Relaxed structures from a DFT study of these cases:
- MoOF4 adsorbed on a full inhibitor layer of acetic acid (bound by AcOH → C2H3O2* + ½ H2; 5.6 per nm²) on bare TiN(100)
- the reaction [C2H3O2]* + MoOF4 → F* + [C2H3O2]MoOF3* at a full inhibitor layer of acetic acid (bound by AcOH → C2H3O2* + ½ H2; 5.6 per nm²) on bare TiN(100)
- the reaction MoOF4 → MoOF3* + F* at a full inhibitor layer of acetic acid (bound by AcOH → C2H3O2* + ½ H2; 5.6 per nm²) on bare TiN(100)
- MoOF4 adsorbed on a full inhibitor layer of acetic acid (bound by AcOH → C2H3O2* + ½ H2; 5.6 per nm²), less one molecule per cell, on bare TiN(100)
- the reaction MoOF4 → MoOF3* + F* at a full inhibitor layer of acetic acid (bound by AcOH → C2H3O2* + ½ H2; 5.6 per nm²), less one molecule per cell, on bare TiN(100)

They can include metastable forms and reference structures, such as a clean host or a free molecule. Learned potentials proposed many of the starting structures, and made any amorphous part.

A slab (C20F4H30MoN80O21Ti80), relaxed in r2SCAN+rVV10 with the first 80 atoms held:
236
Lattice="13.3585 0 0 0 13.3585 0 0 0 27.5" pbc="T T F"
N 0 0 6
N 6.679 0 6
Ti 4.676 0.668 6
Ti 11.355 0.668 6
N 2.672 1.336 6
N 9.351 1.336 6
Ti 0.668 2.004 6
Ti 7.347 2.004 6
N 5.343 2.672 6
N 12.023 2.672 6
Ti 3.34 3.34 6
Ti 10.019 3.34 6
N 1.336 4.008 6
N 8.015 4.008 6
Ti 6.011 4.676 6
Ti 12.691 4.676 6
N 4.008 5.343 6
N 10.687 5.343 6
Ti 2.004 6.011 6
Ti 8.683 6.011 6
N 0 6.679 6
N 6.679 6.679 6
Ti 4.676 7.347 6
Ti 11.355 7.347 6
N 2.672 8.015 6
N 9.351 8.015 6
Ti 0.668 8.683 6
Ti 7.347 8.683 6
N 5.343 9.351 6
N 12.023 9.351 6
Ti 3.34 10.019 6
Ti 10.019 10.019 6
N 1.336 10.687 6
N 8.015 10.687 6
Ti 6.011 11.355 6
Ti 12.691 11.355 6
N 4.008 12.023 6
N 10.687 12.023 6
Ti 2.004 12.691 6
Ti 8.683 12.691 6
Ti 0 0 8.112
Ti 6.679 0 8.112
N 4.676 0.668 8.112
N 11.355 0.668 8.112
Ti 2.672 1.336 8.112
Ti 9.351 1.336 8.112
N 0.668 2.004 8.112
N 7.347 2.004 8.112
Ti 5.343 2.672 8.112
Ti 12.023 2.672 8.112
N 3.34 3.34 8.112
N 10.019 3.34 8.112
Ti 1.336 4.008 8.112
Ti 8.015 4.008 8.112
N 6.011 4.676 8.112
N 12.691 4.676 8.112
Ti 4.008 5.343 8.112
Ti 10.687 5.343 8.112
N 2.004 6.011 8.112
N 8.683 6.011 8.112
Ti 0 6.679 8.112
Ti 6.679 6.679 8.112
N 4.676 7.347 8.112
N 11.355 7.347 8.112
Ti 2.672 8.015 8.112
Ti 9.351 8.015 8.112
N 0.668 8.683 8.112
N 7.347 8.683 8.112
Ti 5.343 9.351 8.112
Ti 12.023 9.351 8.112
N 3.34 10.019 8.112
N 10.019 10.019 8.112
Ti 1.336 10.687 8.112
Ti 8.015 10.687 8.112
N 6.011 11.355 8.112
N 12.691 11.355 8.112
Ti 4.008 12.023 8.112
Ti 10.687 12.023 8.112
N 2.004 12.691 8.112
N 8.683 12.691 8.112
Ti 4.678 0.673 10.222
Ti 11.354 0.663 10.227
Ti 0.66 2.008 10.225
Ti 7.358 1.994 10.222
Ti 3.34 3.346 10.221
Ti 10.023 3.34 10.228
Ti 6.012 4.676 10.208
Ti 12.691 4.675 10.24
Ti 1.999 6.011 10.227
Ti 8.682 6.005 10.222
Ti 11.362 7.343 10.224
Ti 4.665 7.357 10.221
Ti 0.669 8.689 10.226
Ti 7.346 8.677 10.223
Ti 3.34 10.024 10.229
Ti 10.012 10.01 10.22
Ti 6.011 11.355 10.218
Ti 12.691 11.355 10.218
Ti 2.011 12.699 10.219
Ti 8.683 12.685 10.232
N 0.002 0 10.255
N 2.671 1.344 10.254
N 9.356 1.331 10.261
N 5.348 2.672 10.25
N 12.02 2.671 10.263
N 1.334 4.008 10.262
N 8.016 4.002 10.253
N 4.006 5.349 10.253
N 10.688 5.343 10.262
N 0.002 6.679 10.262
N 6.675 6.679 10.252
N 2.667 8.02 10.262
N 9.352 8.007 10.255
N 5.342 9.353 10.258
N 12.021 9.351 10.254
N 1.339 10.692 10.258
N 8.014 10.683 10.256
N 4.009 12.026 10.256
N 10.684 12.017 10.257
N 6.681 13.356 10.258
N 6.011 4.676 12.235
N 6.011 11.355 12.242
N 12.691 11.355 12.245
N 11.368 0.631 12.295
N 4.668 0.706 12.281
N 0.645 1.992 12.291
N 7.365 1.972 12.285
N 3.372 3.359 12.29
N 10.006 3.361 12.295
N 2.016 5.989 12.289
N 8.651 5.992 12.295
N 4.656 7.38 12.283
N 11.379 7.359 12.288
N 7.356 8.645 12.284
N 0.656 8.72 12.292
N 9.989 9.994 12.281
N 2.035 12.716 12.278
Ti 9.359 1.317 12.381
Ti 2.68 1.358 12.369
Ti 5.355 2.68 12.359
Ti 12.014 2.671 12.385
Ti 1.336 4.002 12.384
Ti 8.012 4.002 12.362
N 12.691 4.674 12.369
Ti 4.01 5.347 12.365
Ti 10.685 5.347 12.382
Ti 0.006 6.678 12.385
Ti 6.669 6.669 12.367
Ti 2.663 8.033 12.389
Ti 9.342 7.992 12.369
Ti 5.34 9.357 12.377
Ti 12.022 9.358 12.366
N 3.342 10.03 12.36
Ti 1.341 10.704 12.38
Ti 8.013 10.672 12.372
Ti 4.011 12.039 12.375
Ti 10.682 12.005 12.374
N 8.682 12.679 12.363
Ti 0.001 13.353 12.369
Ti 6.683 13.353 12.378
O 9.687 1.478 14.384
O 2.56 1.682 14.379
O 11.697 2.478 14.383
O 5.687 2.82 14.372
O 1.539 3.682 14.38
O 7.7 3.813 14.366
O 4.31 5.554 14.365
O 10.517 5.68 14.381
O 6.316 6.556 14.373
O 0.314 6.869 14.372
O 9.503 7.684 14.384
O 2.326 7.86 14.376
O 5.701 9.488 14.369
O 11.83 9.651 14.373
O 7.722 10.459 14.369
O 1.211 11.058 14.37
O 10.82 11.655 14.377
O 4.3 12.265 14.362
O 0.212 13.064 14.368
O 6.326 13.225 14.376
C 5.256 6.164 14.949
C 10.698 1.969 14.968
C 2.087 2.702 14.964
C 6.726 3.254 14.95
C 10.049 6.7 14.966
C 1.307 7.39 14.965
C 6.74 9.91 14.954
C 11.261 10.621 14.958
C 0.796 12.103 14.954
C 5.276 12.813 14.956
C 6.834 3.064 16.432
C 5.091 6.478 16.4
C 6.829 9.727 16.436
C 11.065 10.524 16.439
C 1.03 12.206 16.426
C 5.161 12.999 16.434
C 10.692 1.975 16.466
C 2.224 2.778 16.454
C 10.196 6.764 16.455
C 1.25 7.496 16.452
H 4.657 7.481 16.467
H 4.57 0.546 16.601
H 7.378 2.129 16.594
H 7.3 8.755 16.609
H 10.083 10.07 16.599
H 2.105 12.321 16.586
H 3.164 3.295 16.666
H 11.166 7.223 16.664
H 0.89 8.501 16.692
H 10.158 1.107 16.846
H 10.161 2.874 16.793
H 2.27 1.784 16.893
H 11.708 2.016 16.853
H 5.852 2.974 16.891
H 1.413 3.363 16.882
H 7.406 3.873 16.883
H 4.404 5.785 16.88
H 10.197 5.765 16.884
H 6.051 6.496 16.912
H 0.557 6.767 16.865
H 2.24 7.397 16.892
H 9.42 7.384 16.899
H 5.835 9.712 16.877
H 11.819 9.885 16.896
H 7.455 10.498 16.881
H 0.74 11.28 16.923
H 11.061 11.512 16.894
H 4.624 12.167 16.887
H 0.498 13.054 16.85
H 6.14 13.135 16.888
F 3.544 9.962 17.135
F 3.675 8.136 18.87
O 1.291 9.719 18.912
Mo 2.949 9.878 18.933
F 3.317 11.729 18.926
F 3.52 9.906 20.711

A slab (C20F4H30MoN80O21Ti80), relaxed in r2SCAN+rVV10 with the first 80 atoms held:
236
Lattice="13.3585 0 0 0 13.3585 0 0 0 27.5" pbc="T T F"
N 0 0 6
N 6.679 0 6
Ti 4.676 0.668 6
Ti 11.355 0.668 6
N 2.672 1.336 6
N 9.351 1.336 6
Ti 0.668 2.004 6
Ti 7.347 2.004 6
N 5.343 2.672 6
N 12.023 2.672 6
Ti 3.34 3.34 6
Ti 10.019 3.34 6
N 1.336 4.008 6
N 8.015 4.008 6
Ti 6.011 4.676 6
Ti 12.691 4.676 6
N 4.008 5.343 6
N 10.687 5.343 6
Ti 2.004 6.011 6
Ti 8.683 6.011 6
N 0 6.679 6
N 6.679 6.679 6
Ti 4.676 7.347 6
Ti 11.355 7.347 6
N 2.672 8.015 6
N 9.351 8.015 6
Ti 0.668 8.683 6
Ti 7.347 8.683 6
N 5.343 9.351 6
N 12.023 9.351 6
Ti 3.34 10.019 6
Ti 10.019 10.019 6
N 1.336 10.687 6
N 8.015 10.687 6
Ti 6.011 11.355 6
Ti 12.691 11.355 6
N 4.008 12.023 6
N 10.687 12.023 6
Ti 2.004 12.691 6
Ti 8.683 12.691 6
Ti 0 0 8.112
Ti 6.679 0 8.112
N 4.676 0.668 8.112
N 11.355 0.668 8.112
Ti 2.672 1.336 8.112
Ti 9.351 1.336 8.112
N 0.668 2.004 8.112
N 7.347 2.004 8.112
Ti 5.343 2.672 8.112
Ti 12.023 2.672 8.112
N 3.34 3.34 8.112
N 10.019 3.34 8.112
Ti 1.336 4.008 8.112
Ti 8.015 4.008 8.112
N 6.011 4.676 8.112
N 12.691 4.676 8.112
Ti 4.008 5.343 8.112
Ti 10.687 5.343 8.112
N 2.004 6.011 8.112
N 8.683 6.011 8.112
Ti 0 6.679 8.112
Ti 6.679 6.679 8.112
N 4.676 7.347 8.112
N 11.355 7.347 8.112
Ti 2.672 8.015 8.112
Ti 9.351 8.015 8.112
N 0.668 8.683 8.112
N 7.347 8.683 8.112
Ti 5.343 9.351 8.112
Ti 12.023 9.351 8.112
N 3.34 10.019 8.112
N 10.019 10.019 8.112
Ti 1.336 10.687 8.112
Ti 8.015 10.687 8.112
N 6.011 11.355 8.112
N 12.691 11.355 8.112
Ti 4.008 12.023 8.112
Ti 10.687 12.023 8.112
N 2.004 12.691 8.112
N 8.683 12.691 8.112
Ti 4.677 0.673 10.222
Ti 11.354 0.662 10.226
Ti 0.661 2.008 10.224
Ti 7.358 1.994 10.22
Ti 3.34 3.346 10.221
Ti 10.023 3.34 10.227
Ti 6.011 4.676 10.207
Ti 12.691 4.675 10.239
Ti 2 6.012 10.228
Ti 8.683 6.005 10.22
Ti 11.363 7.343 10.225
Ti 4.665 7.357 10.22
Ti 0.669 8.689 10.226
Ti 7.345 8.678 10.223
Ti 3.34 10.024 10.231
Ti 10.011 10.01 10.219
Ti 6.011 11.354 10.217
Ti 12.691 11.354 10.217
Ti 2.011 12.699 10.219
Ti 8.682 12.685 10.231
N 0.002 0 10.254
N 2.671 1.344 10.255
N 9.356 1.331 10.26
N 5.348 2.672 10.25
N 12.02 2.672 10.263
N 1.334 4.008 10.262
N 8.016 4.002 10.252
N 4.006 5.349 10.253
N 10.689 5.343 10.261
N 0.003 6.68 10.265
N 6.675 6.679 10.251
N 2.667 8.02 10.262
N 9.352 8.007 10.255
N 5.342 9.353 10.257
N 12.02 9.351 10.255
N 1.339 10.693 10.258
N 8.013 10.683 10.257
N 4.009 12.026 10.257
N 10.683 12.017 10.257
N 6.681 13.356 10.257
N 6.011 4.676 12.235
N 6.011 11.355 12.242
N 12.69 11.354 12.244
N 11.368 0.632 12.292
N 4.668 0.706 12.282
N 0.645 1.992 12.291
N 7.365 1.972 12.283
N 3.372 3.359 12.291
N 10.006 3.36 12.294
N 2.017 5.989 12.29
N 8.651 5.992 12.292
N 4.657 7.379 12.282
N 11.379 7.359 12.292
N 7.355 8.645 12.284
N 0.655 8.72 12.294
N 9.988 9.994 12.28
N 2.035 12.717 12.278
Ti 9.36 1.319 12.379
Ti 2.68 1.358 12.369
Ti 5.355 2.681 12.359
Ti 12.015 2.671 12.384
Ti 1.337 4.001 12.382
Ti 8.013 4.003 12.36
N 12.691 4.675 12.368
Ti 4.011 5.349 12.366
Ti 10.686 5.346 12.38
Ti 0.006 6.681 12.391
Ti 6.669 6.671 12.363
Ti 2.663 8.035 12.389
Ti 9.342 7.991 12.37
Ti 5.338 9.356 12.378
Ti 12.022 9.358 12.369
N 3.341 10.031 12.365
Ti 1.34 10.705 12.381
Ti 8.01 10.671 12.378
Ti 4.013 12.039 12.377
Ti 10.681 12.005 12.374
N 8.681 12.678 12.364
Ti -0.001 13.354 12.368
Ti 6.685 13.353 12.375
O 9.692 1.473 14.384
O 2.55 1.68 14.38
O 11.703 2.472 14.38
O 5.697 2.812 14.375
O 1.535 3.683 14.383
O 7.709 3.807 14.363
O 4.324 5.535 14.365
O 10.51 5.674 14.38
O 6.331 6.536 14.367
O 0.333 6.849 14.377
O 9.495 7.677 14.384
O 2.344 7.839 14.377
O 5.691 9.48 14.37
O 11.822 9.651 14.369
O 7.713 10.449 14.37
O 1.209 11.064 14.368
O 10.815 11.655 14.376
O 4.307 12.269 14.371
O 0.195 13.063 14.36
O 6.331 13.235 14.371
C 6.745 3.23 14.948
C 10.708 1.953 14.967
C 2.068 2.695 14.967
C 5.298 6.095 14.954
C 10.029 6.686 14.966
C 1.363 7.297 14.968
C 6.739 9.885 14.956
C 11.254 10.62 14.957
C 0.778 12.103 14.952
C 5.28 12.836 14.956
C 6.883 3.001 16.422
C 5.206 6.271 16.434
C 1.444 7.131 16.449
C 6.854 9.66 16.428
C 11.061 10.513 16.438
C 1 12.214 16.422
C 5.16 13.066 16.427
C 10.724 1.936 16.465
H 7.476 2.091 16.545
C 2.171 2.748 16.46
C 10.14 6.733 16.459
H 4.49 0.561 16.57
H 1.893 6.15 16.634
H 4.678 7.208 16.63
H 7.476 8.769 16.561
H 10.144 9.94 16.599
H 2.036 12.533 16.569
H 3.141 3.19 16.705
H 11.053 7.284 16.7
H 10.116 1.118 16.844
H 11.746 1.872 16.831
H 10.297 2.88 16.815
H 2.136 1.748 16.888
H 5.915 2.85 16.893
H 1.39 3.381 16.876
H 7.425 3.822 16.887
H 4.627 5.467 16.885
H 10.226 5.73 16.871
H 6.195 6.342 16.882
H 0.45 7.135 16.892
H 9.298 7.267 16.895
H 2.075 7.891 16.901
H 5.886 9.481 16.888
H 11.887 9.974 16.898
H 7.359 10.497 16.907
H 0.899 11.248 16.913
H 10.935 11.496 16.885
H 4.711 12.209 16.923
H 0.341 12.955 16.866
H 6.126 13.294 16.869
F 3.901 8.639 18.258
F 1.605 9.719 18.489
F 5.031 10.833 18.849
F 2.751 11.955 18.974
Mo 3.299 10.166 19.206
O 3.243 9.797 20.821

A slab (C20F4H30MoN80O21Ti80, net moment 0.7 μB), relaxed in r2SCAN+rVV10 with the first 80 atoms held:
236
Lattice="13.3585 0 0 0 13.3585 0 0 0 27.5" pbc="T T F"
N 0 0 6
N 6.679 0 6
Ti 4.676 0.668 6
Ti 11.355 0.668 6
N 2.672 1.336 6
N 9.351 1.336 6
Ti 0.668 2.004 6
Ti 7.347 2.004 6
N 5.343 2.672 6
N 12.023 2.672 6
Ti 3.34 3.34 6
Ti 10.019 3.34 6
N 1.336 4.008 6
N 8.015 4.008 6
Ti 6.011 4.676 6
Ti 12.691 4.676 6
N 4.008 5.343 6
N 10.687 5.343 6
Ti 2.004 6.011 6
Ti 8.683 6.011 6
N 0 6.679 6
N 6.679 6.679 6
Ti 4.676 7.347 6
Ti 11.355 7.347 6
N 2.672 8.015 6
N 9.351 8.015 6
Ti 0.668 8.683 6
Ti 7.347 8.683 6
N 5.343 9.351 6
N 12.023 9.351 6
Ti 3.34 10.019 6
Ti 10.019 10.019 6
N 1.336 10.687 6
N 8.015 10.687 6
Ti 6.011 11.355 6
Ti 12.691 11.355 6
N 4.008 12.023 6
N 10.687 12.023 6
Ti 2.004 12.691 6
Ti 8.683 12.691 6
Ti 0 0 8.112
Ti 6.679 0 8.112
N 4.676 0.668 8.112
N 11.355 0.668 8.112
Ti 2.672 1.336 8.112
Ti 9.351 1.336 8.112
N 0.668 2.004 8.112
N 7.347 2.004 8.112
Ti 5.343 2.672 8.112
Ti 12.023 2.672 8.112
N 3.34 3.34 8.112
N 10.019 3.34 8.112
Ti 1.336 4.008 8.112
Ti 8.015 4.008 8.112
N 6.011 4.676 8.112
N 12.691 4.676 8.112
Ti 4.008 5.343 8.112
Ti 10.687 5.343 8.112
N 2.004 6.011 8.112
N 8.683 6.011 8.112
Ti 0 6.679 8.112
Ti 6.679 6.679 8.112
N 4.676 7.347 8.112
N 11.355 7.347 8.112
Ti 2.672 8.015 8.112
Ti 9.351 8.015 8.112
N 0.668 8.683 8.112
N 7.347 8.683 8.112
Ti 5.343 9.351 8.112
Ti 12.023 9.351 8.112
N 3.34 10.019 8.112
N 10.019 10.019 8.112
Ti 1.336 10.687 8.112
Ti 8.015 10.687 8.112
N 6.011 11.355 8.112
N 12.691 11.355 8.112
Ti 4.008 12.023 8.112
Ti 10.687 12.023 8.112
N 2.004 12.691 8.112
N 8.683 12.691 8.112
Ti 4.678 0.673 10.221
Ti 11.354 0.663 10.227
Ti 0.66 2.007 10.225
Ti 7.358 1.994 10.221
Ti 3.34 3.346 10.22
Ti 10.023 3.34 10.228
Ti 6.012 4.676 10.208
Ti 12.691 4.675 10.24
Ti 1.999 6.011 10.227
Ti 8.682 6.005 10.222
Ti 11.362 7.343 10.224
Ti 4.665 7.357 10.221
Ti 0.669 8.688 10.226
Ti 7.346 8.677 10.222
Ti 3.34 10.024 10.229
Ti 10.012 10.011 10.22
Ti 6.011 11.355 10.217
Ti 12.691 11.355 10.217
Ti 2.011 12.699 10.218
Ti 8.683 12.686 10.231
N 0.002 0 10.256
N 2.671 1.344 10.255
N 9.356 1.331 10.261
N 5.348 2.672 10.251
N 12.02 2.671 10.264
N 1.334 4.008 10.263
N 8.016 4.002 10.253
N 4.006 5.349 10.254
N 10.688 5.343 10.262
N 0.002 6.679 10.263
N 6.675 6.679 10.253
N 2.667 8.02 10.263
N 9.351 8.007 10.256
N 5.342 9.353 10.258
N 12.021 9.351 10.255
N 1.339 10.692 10.259
N 8.013 10.683 10.257
N 4.009 12.026 10.257
N 10.684 12.017 10.258
N 6.681 13.356 10.258
N 6.011 4.676 12.234
N 6.011 11.355 12.241
N 12.691 11.355 12.244
N 11.368 0.631 12.293
N 4.668 0.706 12.279
N 0.645 1.992 12.29
N 7.364 1.972 12.284
N 3.372 3.359 12.289
N 10.005 3.361 12.294
N 2.016 5.989 12.287
N 8.65 5.992 12.294
N 4.656 7.38 12.281
N 11.378 7.359 12.287
N 7.356 8.645 12.282
N 0.655 8.72 12.29
N 9.989 9.994 12.28
N 2.035 12.716 12.276
Ti 9.359 1.317 12.382
Ti 2.68 1.358 12.37
Ti 5.355 2.68 12.36
Ti 12.014 2.671 12.386
Ti 1.335 4.002 12.386
Ti 8.012 4.002 12.363
N 12.691 4.674 12.368
Ti 4.01 5.347 12.367
Ti 10.684 5.347 12.383
Ti 0.006 6.678 12.387
Ti 6.669 6.669 12.368
Ti 2.663 8.033 12.39
Ti 9.341 7.992 12.37
Ti 5.339 9.357 12.379
Ti 12.022 9.357 12.367
N 3.342 10.03 12.357
Ti 1.341 10.703 12.381
Ti 8.013 10.672 12.374
Ti 4.011 12.039 12.377
Ti 10.682 12.005 12.376
N 8.681 12.679 12.362
Ti 0.001 13.352 12.371
Ti 6.683 13.353 12.38
O 9.687 1.478 14.383
O 2.56 1.683 14.377
O 11.697 2.479 14.382
O 5.687 2.82 14.371
O 1.538 3.682 14.379
O 7.7 3.813 14.365
O 4.31 5.555 14.363
O 10.517 5.68 14.381
O 6.315 6.557 14.371
O 0.314 6.87 14.371
O 9.503 7.684 14.382
O 2.327 7.859 14.372
O 5.701 9.487 14.366
O 11.829 9.651 14.371
O 7.721 10.459 14.368
O 1.211 11.057 14.366
O 10.821 11.655 14.375
O 4.3 12.267 14.359
O 0.214 13.064 14.366
O 6.326 13.225 14.375
C 5.255 6.166 14.949
C 10.697 1.97 14.968
C 2.086 2.702 14.964
C 6.725 3.255 14.95
C 10.049 6.7 14.966
C 1.308 7.391 14.965
C 6.739 9.911 14.955
C 11.262 10.621 14.958
C 0.797 12.101 14.954
C 5.276 12.814 14.956
C 6.832 3.067 16.432
C 5.089 6.481 16.399
C 6.824 9.729 16.436
C 11.068 10.524 16.439
C 1.029 12.202 16.424
C 5.16 12.998 16.433
C 10.692 1.977 16.465
C 2.222 2.777 16.453
C 10.195 6.765 16.454
C 1.254 7.495 16.451
H 4.655 7.484 16.467
H 4.567 0.544 16.6
H 7.375 2.132 16.596
H 7.296 8.757 16.611
H 10.086 10.069 16.6
H 2.104 12.314 16.589
H 3.162 3.294 16.666
H 11.165 7.226 16.663
H 0.89 8.498 16.695
H 10.156 1.11 16.846
H 10.161 2.876 16.792
H 2.268 1.783 16.892
H 11.706 2.017 16.853
H 5.849 2.977 16.89
H 1.413 3.363 16.882
H 7.403 3.876 16.882
H 4.401 5.789 16.88
H 10.198 5.766 16.884
H 6.049 6.499 16.911
H 0.565 6.763 16.865
H 2.245 7.404 16.89
H 9.419 7.384 16.898
H 5.829 9.713 16.875
H 11.823 9.887 16.895
H 7.449 10.5 16.881
H 0.742 11.275 16.92
H 11.062 11.512 16.893
H 4.622 12.166 16.886
H 0.497 13.049 16.85
H 6.138 13.135 16.888
F 3.56 9.979 17.092
F 3.692 8.145 18.825
O 1.284 9.733 18.872
Mo 2.946 9.891 18.898
F 3.333 11.75 18.887
F 3.548 9.919 20.673

A slab (C20F4H30MoN80O21Ti80), relaxed in r2SCAN+rVV10 with the first 80 atoms held:
236
Lattice="13.3585 0 0 0 13.3585 0 0 0 27.5" pbc="T T F"
N 0 0 6
N 6.679 0 6
Ti 4.676 0.668 6
Ti 11.355 0.668 6
N 2.672 1.336 6
N 9.351 1.336 6
Ti 0.668 2.004 6
Ti 7.347 2.004 6
N 5.343 2.672 6
N 12.023 2.672 6
Ti 3.34 3.34 6
Ti 10.019 3.34 6
N 1.336 4.008 6
N 8.015 4.008 6
Ti 6.011 4.676 6
Ti 12.691 4.676 6
N 4.008 5.343 6
N 10.687 5.343 6
Ti 2.004 6.011 6
Ti 8.683 6.011 6
N 0 6.679 6
N 6.679 6.679 6
Ti 4.676 7.347 6
Ti 11.355 7.347 6
N 2.672 8.015 6
N 9.351 8.015 6
Ti 0.668 8.683 6
Ti 7.347 8.683 6
N 5.343 9.351 6
N 12.023 9.351 6
Ti 3.34 10.019 6
Ti 10.019 10.019 6
N 1.336 10.687 6
N 8.015 10.687 6
Ti 6.011 11.355 6
Ti 12.691 11.355 6
N 4.008 12.023 6
N 10.687 12.023 6
Ti 2.004 12.691 6
Ti 8.683 12.691 6
Ti 0 0 8.112
Ti 6.679 0 8.112
N 4.676 0.668 8.112
N 11.355 0.668 8.112
Ti 2.672 1.336 8.112
Ti 9.351 1.336 8.112
N 0.668 2.004 8.112
N 7.347 2.004 8.112
Ti 5.343 2.672 8.112
Ti 12.023 2.672 8.112
N 3.34 3.34 8.112
N 10.019 3.34 8.112
Ti 1.336 4.008 8.112
Ti 8.015 4.008 8.112
N 6.011 4.676 8.112
N 12.691 4.676 8.112
Ti 4.008 5.343 8.112
Ti 10.687 5.343 8.112
N 2.004 6.011 8.112
N 8.683 6.011 8.112
Ti 0 6.679 8.112
Ti 6.679 6.679 8.112
N 4.676 7.347 8.112
N 11.355 7.347 8.112
Ti 2.672 8.015 8.112
Ti 9.351 8.015 8.112
N 0.668 8.683 8.112
N 7.347 8.683 8.112
Ti 5.343 9.351 8.112
Ti 12.023 9.351 8.112
N 3.34 10.019 8.112
N 10.019 10.019 8.112
Ti 1.336 10.687 8.112
Ti 8.015 10.687 8.112
N 6.011 11.355 8.112
N 12.691 11.355 8.112
Ti 4.008 12.023 8.112
Ti 10.687 12.023 8.112
N 2.004 12.691 8.112
N 8.683 12.691 8.112
Ti 4.672 0.671 10.224
Ti 11.354 0.661 10.229
Ti 0.662 2.001 10.231
Ti 7.356 1.994 10.218
N 5.347 2.67 10.247
Ti 3.338 3.343 10.219
Ti 10.021 3.34 10.226
N 8.015 4.003 10.25
Ti 6.01 4.676 10.204
Ti 12.69 4.675 10.234
N 4.006 5.348 10.249
Ti 1.997 6.01 10.221
Ti 8.681 6.007 10.221
Ti 11.361 7.343 10.223
Ti 4.669 7.358 10.216
Ti 0.669 8.695 10.219
Ti 7.349 8.679 10.22
Ti 3.333 10.031 10.225
Ti 10.014 10.015 10.221
Ti 6.011 11.355 10.218
Ti 12.705 11.359 10.226
Ti 2.006 12.687 10.224
Ti 8.684 12.687 10.233
N 0.003 0.001 10.263
N 2.669 1.339 10.262
N 9.356 1.332 10.261
N 12.021 2.67 10.261
N 1.333 4.006 10.257
N 10.687 5.343 10.258
N 0.001 6.681 10.264
N 6.675 6.68 10.25
N 2.669 8.019 10.255
N 9.352 8.009 10.255
N 5.34 9.354 10.257
N 12.02 9.353 10.254
N 1.34 10.691 10.26
N 8.014 10.685 10.257
N 4.008 12.027 10.263
N 10.689 12.017 10.263
N 6.68 13.356 10.254
N 6.01 4.676 12.232
N 6.013 11.356 12.243
N 11.359 0.641 12.287
N 4.667 0.707 12.28
N 0.648 2.003 12.292
N 7.363 1.976 12.282
N 3.37 3.359 12.286
N 10.001 3.364 12.285
N 2.014 5.99 12.283
N 8.65 5.994 12.293
N 4.656 7.378 12.279
N 11.376 7.357 12.289
N 7.354 8.648 12.285
N 0.654 8.701 12.252
N 3.346 10.028 12.337
N 9.99 9.996 12.279
N 12.707 11.358 12.267
N 2.022 12.693 12.316
Ti 9.359 1.321 12.384
Ti 2.678 1.369 12.381
Ti 5.356 2.678 12.352
Ti 12.014 2.668 12.374
Ti 1.331 4.006 12.377
Ti 8.007 4.003 12.355
N 12.692 4.681 12.36
Ti 4.011 5.342 12.354
Ti 10.683 5.351 12.373
Ti 0.006 6.677 12.39
Ti 6.666 6.669 12.36
Ti 2.672 8.019 12.366
Ti 9.34 7.991 12.367
Ti 5.348 9.356 12.373
Ti 12.019 9.356 12.362
Ti 8.013 10.672 12.373
Ti 4.008 12.038 12.387
Ti 10.682 12.014 12.378
N 8.685 12.682 12.369
Ti 0.015 13.353 12.392
Ti 6.689 13.354 12.369
Ti 1.339 10.681 12.527
F 1.205 10.538 14.3
O 0.041 0.014 14.385
O 9.659 1.564 14.391
O 2.578 1.734 14.386
O 11.655 2.591 14.38
O 5.671 2.839 14.368
O 1.542 3.725 14.373
O 7.682 3.839 14.37
O 4.298 5.556 14.36
O 10.508 5.667 14.382
O 6.302 6.567 14.376
O 0.309 6.932 14.373
O 9.496 7.673 14.387
O 2.345 7.871 14.356
O 5.684 9.495 14.367
O 11.796 9.633 14.366
O 7.703 10.474 14.375
O 10.819 11.653 14.379
O 4.333 12.298 14.362
O 6.352 13.268 14.371
C 10.585 2.228 14.946
C 5.227 6.197 14.936
C 1.296 7.489 14.948
C 5.289 12.887 14.944
C 2.126 2.769 14.963
C 6.685 3.319 14.951
C 10.034 6.684 14.966
C 6.705 9.953 14.958
C 11.226 10.599 14.953
C 0.343 13.108 15.571
O 1.46 12.573 15.872
H 11.706 0.066 16.223
H 9.648 3.496 16.305
H 4.578 7.59 16.347
C 10.359 2.667 16.36
C 2.331 2.889 16.44
C 6.724 3.254 16.449
C 5.013 6.585 16.365
C 1.185 7.725 16.42
C 11.002 10.468 16.428
F 3.147 10.551 16.425
C 5.14 13.149 16.409
C 10.165 6.738 16.459
C 6.745 9.852 16.452
C 12.712 0.126 16.633
H 4.261 0.425 16.554
H 3.352 3.254 16.589
H 0.383 8.45 16.581
H 10.374 9.591 16.59
H 7.353 2.404 16.726
H 11.119 7.223 16.683
H 7.203 8.89 16.698
H 6.019 0.284 16.814
H 11.28 3.02 16.815
H 2.109 8.13 16.822
H 10.51 11.349 16.829
H 12.914 1.165 16.908
H 2.246 1.923 16.936
H 9.904 1.872 16.949
H 5.73 3.099 16.862
H 1.642 3.615 16.865
H 7.182 4.154 16.856
H 10.192 5.737 16.881
H 4.308 5.914 16.852
H 5.955 6.633 16.907
H 0.903 6.799 16.922
H 9.364 7.33 16.898
H 5.738 9.872 16.865
H 11.953 10.298 16.938
H 7.365 10.642 16.872
H 4.971 12.21 16.938
H 12.807 12.874 17.527
Mo 2.14 11.669 17.556
O 0.801 10.845 18.105
F 2.152 0.084 18.248
F 3.534 11.349 18.794
